Relaxed structures: Fm-3m YP(100) on P63/mmc Er(10-10)

6 cells of YP(100) on 5 of Er(10-10), with [01-3] along [2-423]; the film is strained by +2.6% and −0.5% in the plane and +0.0% along its normal. The learned potential PET-MAD placed the film on the substrate, for up to three pairs of terminations. DFT then relaxed up to 6 Å on each side of the interface, with the rest of the substrate held and the rest of the film rigid, and the same atoms of each slab alone.

The interface (40 Er, 30 P and 30 Y atoms), relaxed in r2SCAN+rVV10:
100
Lattice="-7.1369 5.5164 0 -3.5685 -11.0329 0 0 0 38.4" pbc="T T F"
Er -5.364 -6.897 7.052
Er -8.933 -1.381 7.052
Er -5.364 -1.381 7.052
Er -1.796 -1.381 7.052
Er -5.364 4.136 7.052
Er -3.58 -9.659 8.194
Er -7.149 -4.142 8.194
Er -3.58 -4.142 8.194
Er -7.149 1.374 8.194
Er -3.58 1.374 8.194
Er -7.143 -6.897 10.169
Er -3.574 -6.897 10.169
Er -7.143 -1.381 10.169
Er -3.574 -1.381 10.169
Er -7.143 4.136 10.169
Er -8.926 -4.14 11.271
Er -5.357 -4.14 11.271
Er -1.789 -4.14 11.271
Er -5.357 1.377 11.271
Er -1.789 1.377 11.271
Er -8.939 -6.86 13.386
Er -5.384 -6.88 13.413
Er -8.924 -1.38 13.429
Er -5.331 -1.397 13.413
Er -1.772 -1.417 13.378
Er -3.551 -4.152 14.317
Er -7.16 -4.126 14.325
Er -3.573 1.384 14.273
Er -3.625 -9.679 14.36
Er -7.084 1.402 14.367
Er -3.404 -1.421 16.326
Er -7.31 -6.848 16.361
Er -3.616 -6.817 16.556
Er -7.094 -1.46 16.569
Er -7.132 4.133 16.706
Er -5.454 -9.31 17.181
Er -9.163 -4.12 17.206
Er -5.345 -4.138 17.209
Er -1.566 -4.144 17.202
Er -5.243 1.02 17.186
P -3.556 -7.993 19.349
P -8.909 -6.006 19.288
P -1.765 -2.327 19.347
P -7.122 -0.331 19.365
P -3.554 1.355 19.54
Y -6.209 -6.901 19.796
Y -4.463 -1.421 19.791
Y -2.741 -5.198 19.924
P -5.337 -4.162 19.867
Y -7.927 -3.129 19.919
Y -0.876 0.34 19.91
Y -6.231 2.365 19.916
P -6.226 -6.937 22.531
P -4.449 -1.385 22.531
Y -3.556 -7.859 22.577
Y -8.884 -5.993 22.597
P -2.656 -5.103 22.58
Y -5.336 -4.16 22.622
P -8.019 -3.222 22.576
Y -1.791 -2.331 22.588
Y -7.117 -0.463 22.575
P -0.865 0.413 22.57
Y -3.553 1.355 22.566
P -6.239 2.3 22.573
P -3.553 -7.839 25.383
Y -6.229 -6.919 25.383
P -8.905 -6 25.383
Y -2.661 -5.081 25.383
P -5.337 -4.161 25.383
Y -8.013 -3.242 25.383
P -1.768 -2.322 25.383
Y -4.445 -1.403 25.383
P -7.121 -0.484 25.383
Y -0.876 0.436 25.383
P -3.553 1.355 25.383
Y -6.229 2.275 25.383
Y -3.551 -7.839 28.224
P -6.229 -6.92 28.195
Y -8.904 -6 28.224
P -2.661 -5.081 28.195
Y -5.335 -4.161 28.224
P -8.014 -3.242 28.195
Y -1.767 -2.322 28.224
P -4.445 -1.403 28.195
Y -7.119 -0.483 28.224
P -0.877 0.436 28.195
Y -3.551 1.355 28.224
P -6.229 2.275 28.195
Y -6.227 -6.92 30.94
Y -2.659 -5.081 30.94
Y -8.011 -3.243 30.94
Y -4.443 -1.404 30.94
Y -0.874 0.435 30.94
Y -6.227 2.274 30.94
P -3.549 -7.839 31.061
P -8.902 -6 31.061
P -5.333 -4.161 31.061
P -1.764 -2.322 31.061
P -7.117 -0.483 31.061
P -3.549 1.356 31.061

The strained slab of Fm-3m YP(100) alone (30 P and 30 Y atoms), relaxed in r2SCAN+rVV10:
60
Lattice="-7.1369 5.5164 0 -3.5685 -11.0329 0 0 0 25.6" pbc="T T F"
P -3.546 -7.84 7.116
P -8.898 -6.001 7.116
P -5.33 -4.162 7.116
P -1.761 -2.324 7.116
P -7.114 -0.485 7.116
P -3.546 1.354 7.116
Y -6.222 -6.921 7.239
Y -2.654 -5.082 7.239
Y -8.006 -3.243 7.239
Y -4.438 -1.404 7.239
Y -0.869 0.435 7.239
Y -6.222 2.273 7.239
Y -3.546 -7.84 9.965
P -6.222 -6.92 9.982
Y -8.899 -6.001 9.965
P -2.654 -5.081 9.982
Y -5.33 -4.162 9.965
P -8.006 -3.243 9.982
Y -1.762 -2.323 9.965
P -4.438 -1.404 9.982
Y -7.114 -0.485 9.965
P -0.869 0.435 9.982
Y -3.546 1.354 9.965
P -6.222 2.274 9.982
P -3.546 -7.839 12.801
Y -6.223 -6.92 12.801
P -8.899 -6 12.801
Y -2.654 -5.081 12.801
P -5.331 -4.162 12.801
Y -8.007 -3.242 12.801
P -1.762 -2.323 12.801
Y -4.438 -1.404 12.801
P -7.115 -0.484 12.801
Y -0.87 0.435 12.801
P -3.546 1.355 12.801
Y -6.223 2.274 12.801
Y -3.544 -7.839 15.642
P -6.223 -6.92 15.613
Y -8.897 -6 15.642
P -2.654 -5.081 15.613
Y -5.329 -4.162 15.642
P -8.007 -3.242 15.613
Y -1.76 -2.323 15.642
P -4.439 -1.404 15.613
Y -7.113 -0.484 15.642
P -0.87 0.435 15.613
Y -3.544 1.355 15.642
P -6.223 2.274 15.613
Y -6.221 -6.921 18.358
Y -2.652 -5.082 18.358
Y -8.005 -3.243 18.358
Y -4.436 -1.404 18.358
Y -0.868 0.435 18.358
Y -6.221 2.273 18.358
P -3.542 -7.839 18.479
P -8.895 -6 18.479
P -5.327 -4.162 18.479
P -1.758 -2.323 18.479
P -7.111 -0.484 18.479
P -3.542 1.355 18.479
